Relaxed structures from a DFT study of gaseous MgH(OiPr); name: hydrido(isopropoxo)magnesium

They can include metastable forms and fragments. An ion may have rearranged or come apart. Learned potentials proposed many of the starting structures.

The neutral form of MgH(OiPr) (3 C, 8 H, 1 Mg and 1 O atoms, singlet), relaxed in ωB97X-D3(BJ):
13
pbc="F F F"
Mg 0.78 -0.141 2.753
H 1.137 -0.503 4.366
C 0.864 -0.504 -1.163
C 0.086 0.463 -0.269
C -1.423 0.326 -0.476
O 0.414 0.26 1.07
H 0.652 -0.327 -2.23
H 1.947 -0.388 -1.001
H 0.588 -1.545 -0.923
H 0.375 1.496 -0.555
H -1.964 1.032 0.173
H -1.707 0.529 -1.522
H -1.748 -0.697 -0.222

The cation of MgH(OiPr) (3 C, 8 H, 1 Mg and 1 O atoms, charge +1, doublet), relaxed in ωB97X-D3(BJ):
13
pbc="F F F"
Mg 0.816 -0.151 2.795
H 1.187 -0.67 4.326
C 0.887 -0.52 -1.141
C 0.136 0.498 -0.31
C -1.473 0.322 -0.453
O 0.335 0.429 1.015
H 0.637 -0.402 -2.205
H 1.972 -0.368 -1.027
H 0.636 -1.548 -0.835
H 0.255 1.553 -0.643
H -1.991 1.088 0.137
H -1.658 0.46 -1.528
H -1.739 -0.693 -0.132

The anion of MgH(OiPr) (3 C, 8 H, 1 Mg and 1 O atoms, charge -1, doublet), relaxed in ωB97X-D3(BJ):
13
pbc="F F F"
Mg 1.005 0.391 2.77
H 1.117 -0.742 4.134
C 0.834 -0.458 -1.229
C 0.078 0.34 -0.155
C -1.433 0.314 -0.432
O 0.355 -0.154 1.103
H 0.641 -0.072 -2.247
H 1.918 -0.411 -1.035
H 0.528 -1.518 -1.188
H 0.405 1.404 -0.254
H -1.962 0.913 0.327
H -1.68 0.716 -1.432
H -1.805 -0.723 -0.364
